Relaxed structures: Fm-3m CaSe(100) on R-3m CdCN2(11-20)

7 cells of CaSe(100) on 4 of CdCN2(11-20), with [013] along [4-40-1]; the film is strained by +1.5% and −4.4% in the plane and +0.7% along its normal. The learned potential PET-MAD placed the film on the substrate, for up to three pairs of terminations. DFT then relaxed up to 6 Å on each side of the interface, with the rest of the substrate held and the rest of the film rigid, and the same atoms of each slab alone.

The interface (44 C, 49 Ca, 44 Cd, 88 N and 49 Se atoms), relaxed in r2SCAN+rVV10:
274
Lattice="-7.6398 5.6427 0 -5.8108 -11.2854 0 0 0 51.2" pbc="T T F"
C -11.993 -2.824 6.542
C -6.721 -2.825 6.542
C -9.088 2.818 6.542
C -3.815 2.818 6.542
N -5.369 -9.161 6.553
N -8.612 -7.772 6.552
N -7.736 -3.518 6.553
N -2.464 -3.518 6.553
N -10.979 -2.129 6.552
N -5.707 -2.129 6.552
N -4.831 2.125 6.553
N -8.074 3.514 6.552
Cd -13.444 -5.644 6.753
Cd -8.171 -5.644 6.753
Cd -10.538 -0.002 6.753
Cd -5.266 -0.002 6.753
Cd -6.991 -8.463 8.172
Cd -9.358 -2.82 8.172
Cd -4.085 -2.82 8.172
Cd -6.453 2.823 8.172
N -11.89 -6.209 8.373
N -6.617 -6.209 8.373
C -10.807 -5.642 8.356
C -5.534 -5.642 8.356
N -9.725 -5.072 8.367
N -4.452 -5.072 8.367
N -8.984 -0.567 8.373
N -3.712 -0.567 8.373
C -7.901 0.001 8.356
C -2.629 0.001 8.356
N -6.819 0.571 8.367
N -1.547 0.571 8.367
N -5.485 -8.956 10.044
C -4.358 -8.464 10.049
N -8.506 -7.97 10.044
N -7.852 -3.313 10.044
N -2.579 -3.313 10.044
C -6.726 -2.821 10.049
C -1.453 -2.821 10.049
N -10.873 -2.328 10.044
N -5.6 -2.328 10.044
N -4.946 2.33 10.044
C -3.82 2.821 10.049
N -7.967 3.315 10.044
Cd -13.448 -5.642 10.1
Cd -8.176 -5.642 10.1
Cd -10.543 0 10.1
Cd -5.27 0 10.1
Cd -6.994 -8.464 11.815
N -11.948 -6.119 11.815
N -6.676 -6.119 11.815
C -10.814 -5.643 11.815
C -5.542 -5.643 11.815
N -9.68 -5.167 11.815
N -4.408 -5.167 11.815
Cd -9.362 -2.821 11.815
Cd -4.089 -2.821 11.815
N -9.043 -0.476 11.815
N -3.77 -0.476 11.815
C -7.909 0 11.815
C -2.636 0 11.815
N -6.775 0.476 11.815
N -1.502 0.476 11.815
Cd -6.456 2.821 11.815
N -5.492 -8.94 13.581
C -4.358 -8.464 13.581
N -8.496 -7.988 13.581
Cd -8.178 -5.643 13.581
Cd -2.905 -5.643 13.581
N -7.859 -3.297 13.581
N -2.587 -3.297 13.581
C -6.725 -2.821 13.581
C -1.453 -2.821 13.581
N -10.864 -2.345 13.581
N -5.591 -2.345 13.581
Cd -5.273 0 13.581
Cd 0 0 13.581
N -4.954 2.346 13.581
C -3.82 2.821 13.581
N -7.958 3.297 13.581
Cd -6.994 -8.464 15.348
N -11.948 -6.119 15.348
N -6.676 -6.119 15.348
C -10.814 -5.643 15.348
C -5.542 -5.643 15.348
N -9.68 -5.167 15.348
N -4.408 -5.167 15.348
Cd -9.362 -2.821 15.348
Cd -4.089 -2.821 15.348
N -9.043 -0.476 15.348
N -3.77 -0.476 15.348
C -7.909 0 15.348
C -2.636 0 15.348
N -6.775 0.476 15.348
N -1.502 0.476 15.348
Cd -6.456 2.821 15.348
N -5.492 -8.94 17.114
C -4.358 -8.464 17.114
N -8.496 -7.988 17.114
Cd -8.178 -5.643 17.114
Cd -2.905 -5.643 17.114
N -7.859 -3.297 17.114
N -2.587 -3.297 17.114
C -6.725 -2.821 17.114
C -1.453 -2.821 17.114
N -10.864 -2.346 17.114
N -5.591 -2.346 17.114
Cd -5.273 0 17.114
Cd 0 0 17.114
N -4.954 2.346 17.114
C -3.82 2.821 17.114
N -7.958 3.297 17.114
Cd -6.994 -8.464 18.88
N -11.948 -6.119 18.88
N -6.676 -6.119 18.88
C -10.814 -5.643 18.88
C -5.542 -5.643 18.88
N -9.68 -5.167 18.88
N -4.407 -5.167 18.88
Cd -9.362 -2.821 18.88
Cd -4.089 -2.821 18.88
N -9.043 -0.476 18.88
N -3.77 -0.476 18.88
C -7.909 0 18.88
C -2.636 0 18.88
N -6.775 0.476 18.88
N -1.502 0.476 18.88
Cd -6.456 2.821 18.88
C -4.4 -8.471 20.621
N -8.538 -7.992 20.613
Cd -8.15 -5.642 20.591
N -7.804 -3.3 20.557
N -2.556 -3.334 20.579
C -6.679 -2.81 20.614
N -10.902 -2.362 20.582
Cd -10.549 -0.027 20.594
C -9.078 2.816 20.617
N -5.537 -8.928 20.666
N -5.552 -2.328 20.677
Cd -5.233 0.004 20.672
Cd -0.036 0.026 20.658
C -3.856 2.826 20.69
N -7.96 3.323 20.654
N -4.992 2.351 20.766
C -10.752 -5.607 22.339
N -9.615 -5.159 22.336
Cd -9.325 -2.828 22.263
N -9.001 -0.49 22.31
N -11.894 -6.054 22.357
N -6.685 -6.088 22.392
C -5.528 -5.683 22.399
N -4.372 -5.273 22.393
Cd -3.902 -2.914 22.443
N -3.696 -0.598 22.396
C -7.895 0.022 22.388
Cd -7.173 -8.425 22.502
C -2.611 -0.028 22.466
N -6.772 0.525 22.477
N -1.521 0.546 22.497
Cd -6.48 2.882 22.485
N -2.142 -3.517 23.93
C -4.308 -8.334 23.988
N -8.998 -7.862 23.951
N -7.884 -3.262 24.004
C -6.69 -3.013 23.996
N -10.755 -2.417 24.004
C -8.864 2.929 24.024
N -5.504 -8.617 24.096
Cd -8.198 -5.691 24.066
Cd -13.213 -5.346 24.102
N -5.486 -2.749 24.102
Cd -5.458 -0.421 24.09
Cd -10.493 -0.04 24.057
N -7.9 3.696 24.117
C -3.834 2.419 24.27
N -4.473 1.456 24.658
Ca -9.276 -2.852 26.054
Se -11.537 -4.761 26.446
Se -6.978 -0.999 26.523
Ca -5.651 -7.869 26.565
Se -3.427 -5.973 26.617
Se -7.436 -5.392 26.57
Ca -5.193 -3.476 26.558
Ca -9.739 -7.148 26.733
Ca -8.746 1.376 26.785
Se -7.865 -9.44 26.933
Se -2.902 -1.931 26.858
Ca -4.522 0.533 26.941
Se -6.36 2.791 27.016
Ca -0.472 -0.597 27.058
Se -9.242 -2.863 29.522
Se -5.654 -7.704 29.645
Se -5.183 -3.659 29.626
Se -9.777 -6.899 29.714
Ca -3.364 -6.087 29.692
Ca -7.478 -5.28 29.675
Ca -11.534 -4.493 29.666
Ca -6.94 -1.228 29.651
Se -8.706 1.178 29.732
Ca -7.999 -9.313 29.781
Ca -2.846 -2.046 29.759
Se -4.577 0.365 29.821
Ca -6.325 2.77 29.821
Se -0.443 -0.45 29.855
Se -8.038 -9.312 32.693
Ca -5.702 -7.699 32.693
Ca -9.806 -6.893 32.693
Se -3.365 -6.087 32.693
Se -7.469 -5.281 32.693
Se -11.574 -4.475 32.693
Ca -5.133 -3.669 32.693
Ca -9.237 -2.863 32.693
Se -2.796 -2.057 32.693
Se -6.9 -1.25 32.693
Ca -0.46 -0.444 32.693
Ca -4.564 0.362 32.693
Ca -8.668 1.168 32.693
Se -6.332 2.78 32.693
Ca -8.038 -9.312 35.674
Se -5.702 -7.699 35.674
Se -9.806 -6.893 35.674
Ca -3.365 -6.087 35.674
Ca -7.469 -5.281 35.674
Ca -11.574 -4.475 35.674
Se -5.133 -3.669 35.674
Se -9.237 -2.863 35.674
Ca -2.796 -2.057 35.674
Ca -6.9 -1.25 35.674
Se -0.46 -0.444 35.674
Se -4.564 0.362 35.674
Se -8.668 1.168 35.674
Ca -6.332 2.78 35.674
Se -8.038 -9.312 38.655
Ca -5.702 -7.699 38.655
Ca -9.806 -6.893 38.655
Se -3.365 -6.087 38.655
Se -7.469 -5.281 38.655
Se -11.574 -4.475 38.655
Ca -5.133 -3.669 38.655
Ca -9.237 -2.863 38.655
Se -2.796 -2.057 38.655
Se -6.9 -1.25 38.655
Ca -0.46 -0.444 38.655
Ca -4.564 0.362 38.655
Ca -8.668 1.168 38.655
Se -6.332 2.78 38.655
Ca -8.037 -9.31 41.646
Se -5.701 -7.697 41.606
Se -9.805 -6.891 41.606
Ca -3.363 -6.086 41.646
Ca -7.468 -5.28 41.646
Ca -11.572 -4.473 41.646
Se -5.132 -3.667 41.606
Se -9.236 -2.861 41.606
Ca -2.795 -2.055 41.646
Ca -6.899 -1.249 41.646
Se -0.459 -0.442 41.606
Se -4.563 0.364 41.606
Se -8.667 1.17 41.606
Ca -6.33 2.781 41.646
Ca -5.7 -7.697 44.515
Ca -9.805 -6.891 44.515
Ca -5.131 -3.667 44.515
Ca -9.236 -2.861 44.515
Ca -0.458 -0.443 44.515
Ca -4.562 0.364 44.515
Ca -8.667 1.17 44.515
Se -8.036 -9.31 44.636
Se -3.363 -6.085 44.636
Se -7.467 -5.279 44.636
Se -11.572 -4.473 44.636
Se -2.794 -2.055 44.636
Se -6.898 -1.249 44.636
Se -6.329 2.782 44.636

The strained slab of Fm-3m CaSe(100) alone (49 Ca and 49 Se atoms), relaxed in r2SCAN+rVV10:
98
Lattice="-7.6398 5.6427 0 -5.8108 -11.2854 0 0 0 32" pbc="T T F"
Se -8.026 -9.318 7.041
Se -3.352 -6.095 7.041
Se -7.456 -5.288 7.041
Se -11.561 -4.482 7.041
Se -2.783 -2.064 7.041
Se -6.887 -1.258 7.041
Se -6.319 2.773 7.042
Ca -5.689 -7.707 7.16
Ca -9.792 -6.901 7.161
Ca -5.12 -3.676 7.161
Ca -9.224 -2.87 7.161
Ca -0.445 -0.455 7.161
Ca -4.553 0.356 7.16
Ca -8.657 1.161 7.161
Ca -8.026 -9.319 10.023
Ca -3.353 -6.095 10.024
Ca -7.457 -5.288 10.024
Ca -11.562 -4.483 10.023
Ca -2.785 -2.064 10.023
Ca -6.889 -1.258 10.024
Ca -6.32 2.772 10.024
Se -5.69 -7.707 10.068
Se -9.794 -6.9 10.068
Se -5.121 -3.676 10.068
Se -9.225 -2.87 10.068
Se -0.448 -0.452 10.067
Se -4.552 0.355 10.067
Se -8.657 1.161 10.068
Se -8.025 -9.319 13.017
Ca -5.688 -7.707 13.017
Ca -9.793 -6.901 13.017
Se -3.352 -6.095 13.017
Se -7.456 -5.288 13.017
Se -11.56 -4.482 13.017
Ca -5.119 -3.676 13.017
Ca -9.224 -2.87 13.017
Se -2.783 -2.064 13.017
Se -6.887 -1.258 13.017
Ca -0.446 -0.452 13.017
Ca -4.551 0.354 13.017
Ca -8.655 1.16 13.017
Se -6.318 2.773 13.017
Ca -8.025 -9.319 15.998
Se -5.688 -7.707 15.998
Se -9.793 -6.901 15.998
Ca -3.352 -6.095 15.998
Ca -7.456 -5.288 15.998
Ca -11.56 -4.482 15.998
Se -5.119 -3.676 15.998
Se -9.224 -2.87 15.998
Ca -2.783 -2.064 15.998
Ca -6.887 -1.258 15.998
Se -0.446 -0.452 15.998
Se -4.551 0.354 15.998
Se -8.655 1.16 15.998
Ca -6.318 2.773 15.998
Se -8.025 -9.319 18.979
Ca -5.688 -7.707 18.979
Ca -9.793 -6.901 18.979
Se -3.352 -6.095 18.979
Se -7.456 -5.288 18.979
Se -11.56 -4.482 18.979
Ca -5.119 -3.676 18.979
Ca -9.224 -2.87 18.979
Se -2.783 -2.064 18.979
Se -6.887 -1.258 18.979
Ca -0.446 -0.452 18.979
Ca -4.551 0.354 18.979
Ca -8.655 1.16 18.979
Se -6.318 2.773 18.979
Se -5.688 -7.705 21.93
Se -9.792 -6.899 21.93
Se -5.119 -3.674 21.93
Se -9.223 -2.868 21.93
Se -0.446 -0.45 21.93
Se -4.55 0.356 21.93
Se -8.654 1.162 21.93
Ca -8.023 -9.318 21.97
Ca -3.35 -6.093 21.97
Ca -7.454 -5.287 21.97
Ca -11.559 -4.481 21.97
Ca -2.781 -2.063 21.97
Ca -6.886 -1.256 21.97
Ca -6.317 2.774 21.97
Ca -5.687 -7.705 24.839
Ca -9.791 -6.899 24.839
Ca -5.118 -3.674 24.839
Ca -9.223 -2.868 24.839
Ca -0.445 -0.45 24.839
Ca -4.549 0.356 24.839
Ca -8.654 1.162 24.839
Se -8.023 -9.317 24.959
Se -3.35 -6.093 24.959
Se -7.454 -5.287 24.959
Se -11.558 -4.481 24.959
Se -2.781 -2.062 24.959
Se -6.885 -1.256 24.959
Se -6.316 2.774 24.959
